Relaxed structures from a DFT study of these cases:
- MoCl5 adsorbed on a full inhibitor layer of butanoic acid (bound by nPrCOOH + OH* → C4H7O2* + H2O; 4.5 per nm²) on amorphous Al2O3 with 7.2 OH per nm²
- the reaction [C4H7O2]* + MoCl5 → Cl* + [C4H7O2]MoCl4* at a full inhibitor layer of butanoic acid (bound by nPrCOOH + OH* → C4H7O2* + H2O; 4.5 per nm²) on amorphous Al2O3 with 7.2 OH per nm²
- the reaction MoCl5 → MoCl4* + Cl* at a full inhibitor layer of butanoic acid (bound by nPrCOOH + OH* → C4H7O2* + H2O; 4.5 per nm²) on amorphous Al2O3 with 7.2 OH per nm²
- the reaction O-H* + MoCl5 → O-MoCl4* + HCl at a full inhibitor layer of butanoic acid (bound by nPrCOOH + OH* → C4H7O2* + H2O; 4.5 per nm²) on amorphous Al2O3 with 7.2 OH per nm²
- MoCl5 adsorbed on a full inhibitor layer of butanoic acid (bound by nPrCOOH + OH* → C4H7O2* + H2O; 4.5 per nm²), less one molecule per cell, on amorphous Al2O3 with 7.2 OH per nm²
- the reaction O-H* + MoCl5 → O-MoCl4* + HCl at a full inhibitor layer of butanoic acid (bound by nPrCOOH + OH* → C4H7O2* + H2O; 4.5 per nm²), less one molecule per cell, on amorphous Al2O3 with 7.2 OH per nm²
- the reaction [C4H7O2]* + MoCl5 → Cl* + [C4H7O2]MoCl4* at a full inhibitor layer of butanoic acid (bound by nPrCOOH + OH* → C4H7O2* + H2O; 4.5 per nm²), less one molecule per cell, on amorphous Al2O3 with 7.2 OH per nm²
- the reaction MoCl5 → MoCl4* + Cl* at a full inhibitor layer of butanoic acid (bound by nPrCOOH + OH* → C4H7O2* + H2O; 4.5 per nm²), less one molecule per cell, on amorphous Al2O3 with 7.2 OH per nm²

They can include metastable forms and reference structures, such as a clean host or a free molecule. Learned potentials proposed many of the starting structures, and made any amorphous part.

A slab (Al36C20Cl5H44MoO66, net moment 1 μB), relaxed in r2SCAN+rVV10 with the first 52 atoms held:
172
Lattice="10.3634 0 0 -0.0736 10.699 0 0 0 32.5" pbc="T T F"
H 0.559 4.656 6
H 9.607 0.713 6.199
H 5.632 10.403 6.731
O 0.467 5.129 6.829
O 9.748 10.666 6.761
H 9.216 6.821 7.071
O 5.081 10.394 7.52
H 5.85 3.325 7.611
H 1.074 0.032 7.696
O 8.667 6.339 7.703
O 9.895 2.857 7.856
O 7.309 9.059 7.923
O 7.394 1.112 8.008
O 5.21 2.731 8.013
O 2.407 3.369 8.13
Al 9.449 4.684 8.081
Al 1.776 5.05 8.104
O 2.843 6.349 8.106
Al 8.641 10.293 8.097
O 1.708 0.529 8.281
Al 1.059 2.227 8.485
Al 5.694 1.061 8.626
O 7.882 4.029 8.639
O 9.609 8.793 8.656
Al 8.473 2.212 8.85
Al 5.698 9.097 8.78
Al 8.071 7.672 8.858
O 3.776 9.044 9.201
Al 3.864 3.176 9.336
O 0.419 4.942 9.326
O 9.387 0.712 9.424
Al 3.141 7.388 9.432
O 4.031 1.361 9.509
O 6.329 7.542 9.528
Al 2.936 10.63 9.5
O 5.972 10.427 9.972
Al 6.879 4.149 10.114
O 0.801 2.328 10.245
O 5.134 4.168 10.174
Al 10.305 8.272 10.16
O 1.593 7.613 10.329
O 9.011 7.104 10.36
O 7.605 2.534 10.503
O 2.728 4.054 10.619
Al 0.226 0.58 10.739
O 4.096 6.629 10.674
Al 0.954 4.024 10.781
O 1.936 10.629 10.955
O 7.274 5.504 11.122
Al 5.875 6.843 11.183
O 9.971 9.604 11.252
Al 4.009 4.947 11.604
Al 8.885 5.945 11.714
Al 5.944 10.133 11.668
O 10.058 4.563 11.946
Al 8.082 1.799 12.083
Al 1.981 7.215 12.083
O 6.364 8.407 12.178
O 9.814 1.336 12.251
O 7.121 0.423 12.514
O 5.284 5.91 12.57
O 0.239 7.43 12.63
Al 2.535 10.391 12.648
O 4.428 10.497 12.573
O 4.509 3.545 12.734
O 2.503 5.636 12.674
Al 10.089 9.154 12.901
O 2.705 8.55 12.995
O 2.322 1.447 13.188
O 7.595 3.076 13.175
O 0.875 10.245 13.543
O 8.627 5.94 13.552
Al 3.48 2.571 13.734
Al 5.986 3.272 13.734
Al 0.469 1.232 13.804
Al 9.755 4.376 13.794
Al 7.078 8.465 13.826
O 8.819 8.64 14.001
Al 5.107 0.127 14.221
Al 5.214 6.137 14.249
O 0.268 2.915 14.36
Al 9.986 7.051 14.395
O 4.996 1.863 14.476
O 0.571 5.545 14.514
Al 2.311 5.489 14.574
O 3.651 6.73 14.689
H 1.667 3.379 14.794
O 2.634 3.727 14.804
O 6.582 7.088 14.78
Al 2.784 8.339 14.844
O 6.458 9.883 14.758
O 5.994 4.645 14.872
O 9.183 0.993 15.046
O 3.557 10.037 15.028
O 0.97 8.112 15.09
Al 7.581 5.514 15.164
O 8.74 4.158 15.331
H 2.913 10.65 15.481
Al 7.827 10.669 15.615
O 1.637 0.993 15.72
Al 9.443 2.609 15.811
H 0.669 8.605 15.897
O 9.104 6.822 16.043
O 6.76 1.049 16.575
O 2.307 5.875 16.578
O 2.923 8.046 16.709
C 1.421 1.554 16.822
O 8.382 9.652 16.943
O 0.441 2.347 17.025
O 7.514 5.778 17.069
C 8.601 6.409 17.143
C 2.741 6.883 17.202
O 8.263 2.508 17.304
H 5.29 8.306 17.322
O 0.217 9.432 17.292
C 7.123 1.987 17.359
H 3.366 1.483 17.629
C 9.448 9.68 17.694
H 5.327 2.947 17.808
C 2.347 1.262 17.968
H 2.315 0.174 18.103
H 0.455 5.046 18.148
H 5.117 5.947 18.104
C 6.132 2.46 18.378
C 9.308 6.562 18.44
H 10.061 7.345 18.365
C 5.371 8.068 18.383
C 3.168 6.729 18.634
H 6.434 8.035 18.632
H 9.279 4.411 18.701
C 4.707 6.743 18.736
H 5.676 1.568 18.821
C 9.985 5.233 18.832
H 7.026 4.318 18.927
H 4.919 8.895 18.941
H 2.777 5.79 19.029
H 9.064 0.424 19.142
H 2.201 3.065 19.12
C 9.188 10.041 19.138
H 8.569 6.83 19.201
H 2.758 7.564 19.213
C 2.023 1.993 19.262
C 6.692 3.409 19.429
H 8.247 9.573 19.443
H 0.953 1.894 19.469
H 0.896 10.069 19.67
H 4.965 6.477 19.765
H 7.582 2.96 19.884
H 4.735 4.097 20.074
C -0.043 9.713 20.099
H 3.906 1.533 20.237
H 0.058 8.626 20.183
C 0.102 5.285 20.275
C 2.836 1.468 20.435
H 0.799 6.112 20.436
C 5.675 3.75 20.511
H 2.606 0.419 20.639
H 0.613 4.361 20.551
H 9.625 5.424 20.961
H 5.448 2.887 21.139
Cl 6.377 0.08 21.217
H 6.051 4.544 21.159
H 2.638 2.032 21.349
H 10.088 0.702 21.428
C 10.107 10.313 21.482
Cl 6.961 7.675 21.641
H 9.196 9.923 21.941
Cl 3.771 8.015 21.951
H 0.579 10.083 22.146
Mo 5.529 9.221 22.628
Cl 4.162 0.095 23.515
Cl 6.511 8.92 24.6

A slab (Al36C20Cl5H44MoO66, net moment 1 μB), relaxed in r2SCAN+rVV10 with the first 52 atoms held:
172
Lattice="10.3634 0 0 -0.0736 10.699 0 0 0 32.5" pbc="T T F"
H 0.559 4.656 6
H 9.607 0.713 6.199
H 5.632 10.403 6.731
O 0.467 5.129 6.829
O 9.748 10.666 6.761
H 9.216 6.821 7.071
O 5.081 10.394 7.52
H 5.85 3.325 7.611
H 1.074 0.032 7.696
O 8.667 6.339 7.703
O 9.895 2.857 7.856
O 7.309 9.059 7.923
O 7.394 1.112 8.008
O 5.21 2.731 8.013
O 2.407 3.369 8.13
Al 9.449 4.684 8.081
Al 1.776 5.05 8.104
O 2.843 6.349 8.106
Al 8.641 10.293 8.097
O 1.708 0.529 8.281
Al 1.059 2.227 8.485
Al 5.694 1.061 8.626
O 7.882 4.029 8.639
O 9.609 8.793 8.656
Al 8.473 2.212 8.85
Al 5.698 9.097 8.78
Al 8.071 7.672 8.858
O 3.776 9.044 9.201
Al 3.864 3.176 9.336
O 0.419 4.942 9.326
O 9.387 0.712 9.424
Al 3.141 7.388 9.432
O 4.031 1.361 9.509
O 6.329 7.542 9.528
Al 2.936 10.63 9.5
O 5.972 10.427 9.972
Al 6.879 4.149 10.114
O 0.801 2.328 10.245
O 5.134 4.168 10.174
Al 10.305 8.272 10.16
O 1.593 7.613 10.329
O 9.011 7.104 10.36
O 7.605 2.534 10.503
O 2.728 4.054 10.619
Al 0.226 0.58 10.739
O 4.096 6.629 10.674
Al 0.954 4.024 10.781
O 1.936 10.629 10.955
O 7.274 5.504 11.122
Al 5.875 6.843 11.183
O 9.971 9.604 11.252
Al 4.009 4.947 11.604
Al 8.88 5.95 11.719
Al 5.948 10.126 11.657
O 10.062 4.575 11.953
Al 8.07 1.807 12.09
Al 1.976 7.256 12.066
O 6.386 8.411 12.178
O 9.795 1.322 12.256
O 7.052 0.47 12.542
O 4.424 10.491 12.522
O 2.475 5.643 12.582
O 5.24 5.954 12.609
O 0.254 7.443 12.652
Al 2.546 10.383 12.677
O 4.489 3.572 12.754
Al 10.074 9.16 12.904
O 2.732 8.514 13.036
O 2.309 1.452 13.178
O 7.596 3.108 13.163
O 0.873 10.237 13.546
O 8.627 5.956 13.556
Al 3.481 2.552 13.736
Al 5.987 3.291 13.736
Al 0.462 1.227 13.811
Al 9.722 4.38 13.796
Al 7.07 8.45 13.844
O 8.813 8.632 14.005
Al 5.151 0.143 14.15
O 0.253 2.92 14.348
Al 2.282 5.419 14.335
Al 5.156 6.127 14.305
Al 9.993 7.066 14.426
O 5.009 1.87 14.455
O 0.578 5.545 14.538
H 1.63 3.361 14.781
O 2.603 3.722 14.781
O 3.531 6.602 14.831
O 6.534 7.09 14.805
O 6.464 9.884 14.758
O 5.983 4.646 14.889
Al 2.775 8.335 14.901
O 3.545 10.089 14.89
O 9.164 0.999 15.042
O 0.969 8.117 15.144
Al 7.565 5.529 15.185
O 8.724 4.164 15.324
H 2.987 10.659 15.473
Al 7.812 10.677 15.634
O 1.625 1.014 15.728
Al 9.422 2.616 15.807
O 9.063 6.807 16.035
H 0.664 8.6 15.956
O 6.746 1.045 16.607
O 3.059 8.413 16.731
C 1.405 1.588 16.822
O 8.414 9.641 16.919
O 0.423 2.383 17.009
O 7.522 5.738 17.093
O 2.086 6.449 17.208
C 8.598 6.385 17.156
O 8.259 2.51 17.295
C 7.124 1.983 17.386
O 0.225 9.402 17.367
C 2.653 7.492 17.542
H 3.342 1.536 17.66
H 4.908 6.146 17.708
C 9.451 9.714 17.708
H 5.464 3.12 17.941
C 2.316 1.327 17.988
H 2.28 0.243 18.155
H 0.473 5.054 18.21
C 6.182 2.457 18.447
C 9.313 6.552 18.445
H 10.075 7.323 18.359
H 9.28 4.396 18.693
C 5.122 6.478 18.727
H 5.64 7.438 18.653
H 5.61 1.594 18.796
C 9.974 5.22 18.858
H 9.166 0.607 19.015
C 2.948 7.723 19.012
H 2.128 3.172 19.066
H 3.436 8.696 19.12
C 9.158 10.21 19.103
C 1.962 2.105 19.247
H 7.285 4.125 19.198
H 5.813 5.76 19.163
H 8.568 6.839 19.195
H 0.889 2.002 19.435
H 8.156 9.877 19.386
H 3.284 5.661 19.509
C 3.843 6.602 19.54
H 1.995 7.748 19.547
C 6.869 3.195 19.591
H 0.828 10.072 19.77
H 7.718 2.601 19.944
C 10.195 9.838 20.152
Cl 5.525 9.984 20.241
H 3.825 1.71 20.282
C 0.039 5.261 20.317
H 10.176 8.754 20.308
H 5.027 4.002 20.422
C 2.753 1.64 20.459
H 0.741 6.077 20.505
H 0.532 4.33 20.605
H 4.076 6.792 20.591
H 2.534 0.595 20.694
C 5.93 3.483 20.754
H 9.542 5.402 20.977
H 5.62 2.56 21.246
H 2.521 2.238 21.343
H 10.077 0.937 21.351
H 6.418 4.111 21.502
C 9.951 10.551 21.474
Cl 6.982 7.607 21.769
H 8.963 10.311 21.873
H 0.326 10.266 22.226
Cl 3.294 8.919 22.323
Mo 5.508 9.179 22.426
Cl 6.452 0.402 23.151
Cl 5.561 8.303 24.557

A slab (Al36C20Cl5H44MoO66, net moment 1 μB), relaxed in r2SCAN+rVV10 with the first 52 atoms held:
172
Lattice="10.3634 0 0 -0.0736 10.699 0 0 0 32.5" pbc="T T F"
H 0.559 4.656 6
H 9.607 0.713 6.199
H 5.632 10.403 6.731
O 0.467 5.129 6.829
O 9.748 10.666 6.761
H 9.216 6.821 7.071
O 5.081 10.394 7.52
H 5.85 3.325 7.611
H 1.074 0.032 7.696
O 8.667 6.339 7.703
O 9.895 2.857 7.856
O 7.309 9.059 7.923
O 7.394 1.112 8.008
O 5.21 2.731 8.013
O 2.407 3.369 8.13
Al 9.449 4.684 8.081
Al 1.776 5.05 8.104
O 2.843 6.349 8.106
Al 8.641 10.293 8.097
O 1.708 0.529 8.281
Al 1.059 2.227 8.485
Al 5.694 1.061 8.626
O 7.882 4.029 8.639
O 9.609 8.793 8.656
Al 8.473 2.212 8.85
Al 5.698 9.097 8.78
Al 8.071 7.672 8.858
O 3.776 9.044 9.201
Al 3.864 3.176 9.336
O 0.419 4.942 9.326
O 9.387 0.712 9.424
Al 3.141 7.388 9.432
O 4.031 1.361 9.509
O 6.329 7.542 9.528
Al 2.936 10.63 9.5
O 5.972 10.427 9.972
Al 6.879 4.149 10.114
O 0.801 2.328 10.245
O 5.134 4.168 10.174
Al 10.305 8.272 10.16
O 1.593 7.613 10.329
O 9.011 7.104 10.36
O 7.605 2.534 10.503
O 2.728 4.054 10.619
Al 0.226 0.58 10.739
O 4.096 6.629 10.674
Al 0.954 4.024 10.781
O 1.936 10.629 10.955
O 7.274 5.504 11.122
Al 5.875 6.843 11.183
O 9.971 9.604 11.252
Al 4.009 4.947 11.604
Al 8.885 5.945 11.714
Al 5.944 10.133 11.668
O 10.058 4.564 11.947
Al 8.083 1.799 12.083
Al 1.981 7.216 12.082
O 6.363 8.407 12.178
O 9.815 1.336 12.252
O 7.123 0.421 12.513
O 5.284 5.909 12.57
O 0.24 7.431 12.631
Al 2.535 10.392 12.648
O 4.429 10.498 12.574
O 4.508 3.545 12.734
O 2.501 5.636 12.674
Al 10.088 9.155 12.901
O 2.706 8.55 12.995
O 2.322 1.447 13.188
O 7.595 3.075 13.174
O 0.875 10.245 13.543
O 8.628 5.941 13.552
Al 3.48 2.571 13.734
Al 5.986 3.273 13.734
Al 0.47 1.232 13.805
Al 9.754 4.376 13.795
Al 7.078 8.466 13.825
O 8.819 8.641 14.002
Al 5.106 0.127 14.222
Al 5.214 6.137 14.247
O 0.267 2.915 14.361
Al 9.986 7.051 14.395
O 4.997 1.864 14.477
O 0.571 5.545 14.517
Al 2.311 5.489 14.57
O 3.65 6.728 14.689
H 1.668 3.38 14.796
O 2.634 3.727 14.805
O 6.581 7.089 14.78
Al 2.783 8.339 14.843
O 6.457 9.884 14.759
O 5.994 4.646 14.872
O 9.182 0.993 15.047
O 3.555 10.039 15.027
O 0.97 8.111 15.092
Al 7.58 5.516 15.164
O 8.739 4.159 15.331
H 2.91 10.651 15.478
Al 7.827 10.667 15.616
O 1.635 0.993 15.716
Al 9.441 2.61 15.81
H 0.67 8.604 15.899
O 9.098 6.818 16.042
O 6.761 1.046 16.58
O 2.313 5.877 16.586
O 2.927 8.05 16.708
C 1.421 1.554 16.819
O 8.386 9.649 16.942
O 0.442 2.347 17.024
O 7.507 5.777 17.071
C 8.594 6.408 17.144
C 2.744 6.888 17.205
O 8.263 2.508 17.304
H 5.308 8.283 17.305
O 0.221 9.429 17.293
C 7.122 1.989 17.359
H 3.367 1.485 17.621
C 9.451 9.681 17.693
H 5.343 2.984 17.789
C 2.35 1.263 17.963
H 2.319 0.174 18.096
H 0.461 5.061 18.154
H 5.124 5.959 18.161
C 6.126 2.474 18.368
C 9.3 6.563 18.442
H 10.048 7.35 18.37
C 5.366 8.088 18.376
C 3.164 6.746 18.642
H 9.288 4.41 18.693
H 6.422 8.07 18.651
H 5.644 1.589 18.796
C 9.985 5.238 18.832
C 4.701 6.773 18.761
H 7.055 4.306 18.944
H 4.897 8.935 18.889
H 2.775 5.808 19.041
H 9.089 0.438 19.131
H 2.209 3.062 19.121
C 9.192 10.051 19.135
H 8.558 6.826 19.202
H 2.741 7.583 19.207
C 2.027 1.991 19.258
C 6.69 3.403 19.434
H 8.243 9.602 19.439
H 0.957 1.896 19.463
H 0.9 10.028 19.667
H 4.948 6.537 19.802
H 7.56 2.93 19.904
H 4.736 4.128 20.042
C -0.048 9.71 20.104
H 3.906 1.512 20.232
H 0.018 8.623 20.211
C 0.091 5.288 20.279
C 2.835 1.458 20.43
C 5.66 3.762 20.497
H 0.77 6.127 20.45
H 2.595 0.411 20.632
H 0.619 4.372 20.551
H 9.608 5.405 20.961
H 5.403 2.901 21.118
Cl 6.402 0.1 21.213
H 6.039 4.546 21.155
H 2.644 2.02 21.345
H 10.134 0.736 21.395
C 10.119 10.346 21.473
Cl 6.987 7.696 21.623
H 9.196 9.996 21.941
Cl 3.753 7.986 21.956
H 0.582 10.106 22.144
Mo 5.502 9.216 22.567
Cl 4.203 0.11 23.521
Cl 6.523 8.932 24.532

A slab (Al36C20H44O66), relaxed in r2SCAN+rVV10 with the first 52 atoms held:
166
Lattice="10.3634 0 0 -0.0736 10.699 0 0 0 30" pbc="T T F"
H 0.559 4.656 6
H 9.607 0.713 6.199
H 5.632 10.403 6.731
O 0.467 5.129 6.829
O 9.748 10.666 6.761
H 9.216 6.821 7.071
O 5.081 10.394 7.52
H 5.85 3.325 7.611
H 1.074 0.032 7.696
O 8.667 6.339 7.703
O 9.895 2.857 7.856
O 7.309 9.059 7.923
O 7.394 1.112 8.008
O 5.21 2.731 8.013
O 2.407 3.369 8.13
Al 9.449 4.684 8.081
Al 1.776 5.05 8.104
O 2.843 6.349 8.106
Al 8.641 10.293 8.097
O 1.708 0.529 8.281
Al 1.059 2.227 8.485
Al 5.694 1.061 8.626
O 7.882 4.029 8.639
O 9.609 8.793 8.656
Al 8.473 2.212 8.85
Al 5.698 9.097 8.78
Al 8.071 7.672 8.858
O 3.776 9.044 9.201
Al 3.864 3.176 9.336
O 0.419 4.942 9.326
O 9.387 0.712 9.424
Al 3.141 7.388 9.432
O 4.031 1.361 9.509
O 6.329 7.542 9.528
Al 2.936 10.63 9.5
O 5.972 10.427 9.972
Al 6.879 4.149 10.114
O 0.801 2.328 10.245
O 5.134 4.168 10.174
Al 10.305 8.272 10.16
O 1.593 7.613 10.329
O 9.011 7.104 10.36
O 7.605 2.534 10.503
O 2.728 4.054 10.619
Al 0.226 0.58 10.739
O 4.096 6.629 10.674
Al 0.954 4.024 10.781
O 1.936 10.629 10.955
O 7.274 5.504 11.122
Al 5.875 6.843 11.183
O 9.971 9.604 11.252
Al 4.009 4.947 11.604
Al 5.94 10.11 11.638
Al 8.879 5.951 11.719
O 10.064 4.581 11.955
Al 8.046 1.816 12.104
Al 1.983 7.263 12.066
O 6.412 8.418 12.175
O 9.762 1.299 12.263
O 4.414 10.492 12.447
O 6.929 0.533 12.589
O 2.476 5.646 12.576
O 5.238 5.97 12.62
O 0.268 7.451 12.666
Al 2.563 10.389 12.7
O 4.482 3.592 12.754
Al 10.085 9.167 12.904
O 2.742 8.507 13.038
O 2.295 1.475 13.15
O 7.595 3.135 13.16
O 8.63 5.969 13.555
O 0.881 10.237 13.553
Al 3.476 2.555 13.726
Al 5.983 3.324 13.73
Al 0.467 1.23 13.82
Al 9.71 4.391 13.799
Al 7.084 8.439 13.85
Al 5.257 0.198 14.021
O 8.827 8.636 14.009
O 0.229 2.928 14.339
Al 2.283 5.421 14.32
Al 5.143 6.138 14.32
O 5.02 1.894 14.431
Al 10.01 7.077 14.434
O 0.581 5.547 14.554
O 6.482 9.876 14.741
O 3.579 10.147 14.746
H 1.623 3.366 14.771
O 2.594 3.723 14.773
O 6.527 7.097 14.819
O 5.982 4.66 14.903
O 3.517 6.598 14.862
Al 2.804 8.36 14.903
O 9.142 1.002 15.042
Al 7.566 5.552 15.204
O 1 8.097 15.191
O 8.713 4.177 15.333
H 3.127 10.665 15.439
Al 7.813 10.659 15.641
O 1.573 1.044 15.672
Al 9.404 2.62 15.803
O 9.029 6.796 16.012
H 0.703 8.595 15.991
O 6.717 1.026 16.576
O 3.165 8.637 16.67
C 1.381 1.605 16.776
O 8.407 9.616 16.919
O 0.402 2.394 17.009
O 7.523 5.764 17.144
C 8.608 6.396 17.164
C 7.04 2.052 17.257
O 8.214 2.502 17.268
H 5.605 3.526 17.308
O 0.214 9.467 17.414
H 3.335 1.285 17.501
O 2.375 6.776 17.654
C 2.856 7.9 17.706
C 9.426 9.748 17.727
C 2.317 1.296 17.904
H 0.504 5.052 17.947
H 5.542 7.518 17.929
C 5.973 2.767 18.015
H 2.097 0.251 18.15
H 5.145 2.081 18.193
H 10.145 7.359 18.264
C 9.408 6.571 18.399
C 10.15 5.264 18.742
H 5.87 9.067 18.688
H 9.441 4.434 18.778
H 2.504 3.205 18.869
C 5.638 8.018 18.896
H 3.39 9.613 18.88
H 8.993 0.651 18.973
H 5.256 5.216 18.988
C 3.172 8.556 19.039
C 2.194 2.188 19.127
H 7.39 3.954 19.08
C 9.076 10.27 19.1
H 8.724 6.825 19.214
C 6.445 3.455 19.29
H 1.137 2.26 19.402
H 6.493 7.572 19.409
H 8.102 9.858 19.38
C 4.367 7.895 19.724
H 2.284 8.472 19.67
C 5.431 4.478 19.772
H 0.729 10.363 19.809
H 4.129 6.845 19.907
H 4.471 4.019 20.018
H 1.273 6.202 19.989
H 4.059 1.558 20.066
H 6.639 2.702 20.062
C 0.517 5.418 20.068
C 10.123 10.017 20.172
C 2.999 1.665 20.31
H 1.026 4.493 20.342
H 10.227 8.938 20.329
H 2.64 0.682 20.626
H 5.787 5.005 20.659
H 4.511 8.362 20.704
H 10.188 5.674 20.875
H 2.925 2.337 21.167
H 9.798 1.093 21.351
C 9.85 0.01 21.482
H 8.807 10.377 21.862
H 0.158 10.499 22.251

A slab (Al36C20H44O66), relaxed in r2SCAN+rVV10 with the first 52 atoms held:
166
Lattice="10.3634 0 0 -0.0736 10.699 0 0 0 30" pbc="T T F"
H 0.559 4.656 6
H 9.607 0.713 6.199
H 5.632 10.403 6.731
O 0.467 5.129 6.829
O 9.748 10.666 6.761
H 9.216 6.821 7.071
O 5.081 10.394 7.52
H 5.85 3.325 7.611
H 1.074 0.032 7.696
O 8.667 6.339 7.703
O 9.895 2.857 7.856
O 7.309 9.059 7.923
O 7.394 1.112 8.008
O 5.21 2.731 8.013
O 2.407 3.369 8.13
Al 9.449 4.684 8.081
Al 1.776 5.05 8.104
O 2.843 6.349 8.106
Al 8.641 10.293 8.097
O 1.708 0.529 8.281
Al 1.059 2.227 8.485
Al 5.694 1.061 8.626
O 7.882 4.029 8.639
O 9.609 8.793 8.656
Al 8.473 2.212 8.85
Al 5.698 9.097 8.78
Al 8.071 7.672 8.858
O 3.776 9.044 9.201
Al 3.864 3.176 9.336
O 0.419 4.942 9.326
O 9.387 0.712 9.424
Al 3.141 7.388 9.432
O 4.031 1.361 9.509
O 6.329 7.542 9.528
Al 2.936 10.63 9.5
O 5.972 10.427 9.972
Al 6.879 4.149 10.114
O 0.801 2.328 10.245
O 5.134 4.168 10.174
Al 10.305 8.272 10.16
O 1.593 7.613 10.329
O 9.011 7.104 10.36
O 7.605 2.534 10.503
O 2.728 4.054 10.619
Al 0.226 0.58 10.739
O 4.096 6.629 10.674
Al 0.954 4.024 10.781
O 1.936 10.629 10.955
O 7.274 5.504 11.122
Al 5.875 6.843 11.183
O 9.971 9.604 11.252
Al 4.009 4.947 11.604
Al 8.882 5.942 11.71
Al 5.945 10.133 11.666
O 10.061 4.568 11.948
Al 8.082 1.798 12.08
Al 1.99 7.218 12.085
O 6.364 8.407 12.175
O 9.814 1.336 12.251
O 7.122 0.421 12.516
O 5.286 5.906 12.569
O 0.251 7.44 12.644
Al 2.535 10.39 12.646
O 4.428 10.498 12.573
O 4.508 3.54 12.734
O 2.505 5.637 12.68
Al 10.088 9.158 12.9
O 2.712 8.55 13.005
O 2.324 1.444 13.195
O 7.597 3.073 13.176
O 0.876 10.244 13.546
O 8.634 5.947 13.553
Al 3.483 2.569 13.738
Al 5.986 3.273 13.73
Al 0.471 1.234 13.796
Al 9.764 4.383 13.792
Al 7.079 8.459 13.818
O 8.819 8.646 14.003
Al 5.107 0.125 14.218
Al 5.215 6.134 14.244
O 0.272 2.916 14.358
Al 9.993 7.057 14.401
O 5.001 1.861 14.481
O 0.577 5.549 14.522
Al 2.317 5.49 14.574
O 3.655 6.726 14.7
H 1.675 3.38 14.802
O 2.64 3.726 14.811
O 6.586 7.084 14.776
O 6.455 9.876 14.752
O 5.994 4.642 14.871
Al 2.793 8.337 14.854
O 9.187 0.994 15.04
O 3.567 10.036 15.039
O 0.98 8.114 15.114
Al 7.579 5.511 15.154
O 8.747 4.164 15.326
H 2.921 10.646 15.486
Al 7.834 10.656 15.587
O 1.632 0.985 15.729
Al 9.444 2.613 15.796
H 0.69 8.562 15.948
O 9.123 6.823 16.062
O 6.78 1.016 16.589
O 2.308 5.877 16.594
O 2.943 8.044 16.727
C 1.412 1.546 16.828
O 8.428 9.613 16.876
O 0.435 2.345 17.027
O 7.504 5.783 17.053
C 8.592 6.41 17.145
C 2.734 6.885 17.221
O 8.259 2.516 17.284
C 7.14 1.958 17.367
H 5.333 8.202 17.427
O 0.223 9.377 17.399
H 3.354 1.359 17.634
C 9.443 9.719 17.685
H 5.314 2.819 17.903
C 2.323 1.236 17.983
H 0.484 5.108 18.141
H 2.202 0.16 18.161
H 5.043 5.868 18.247
C 6.175 2.387 18.43
H 9.992 7.36 18.439
C 9.271 6.545 18.462
C 5.371 7.981 18.494
H 9.324 4.385 18.62
C 3.107 6.736 18.672
C 9.991 5.227 18.809
C 4.638 6.692 18.845
H 6.424 7.902 18.772
H 9.209 0.692 18.904
H 5.8 1.474 18.906
H 6.993 4.298 18.92
H 4.941 8.835 19.025
C 9.118 10.301 19.044
H 2.315 3.087 19.068
H 2.667 5.816 19.058
C 2.063 2.037 19.249
H 8.505 6.749 19.216
H 2.703 7.588 19.227
H 8.083 10.045 19.292
C 6.743 3.372 19.441
H 0.991 2.023 19.462
H 7.684 2.977 19.839
H 0.739 10.078 19.806
H 4.834 6.437 19.891
H 3.912 1.467 20.23
H 4.805 3.978 20.208
C 10.081 9.913 20.155
C 0.067 5.228 20.267
H 9.998 8.839 20.349
C 2.842 1.495 20.438
H 0.637 4.328 20.505
H 0.694 6.093 20.496
C 5.777 3.649 20.583
H 2.529 0.477 20.681
H 9.564 5.262 20.933
H 5.61 2.757 21.191
H 6.161 4.431 21.24
H 10.031 1.066 21.274
H 2.696 2.111 21.328
C 9.824 10.692 21.437
H 8.803 10.538 21.795
H 0.142 10.388 22.233
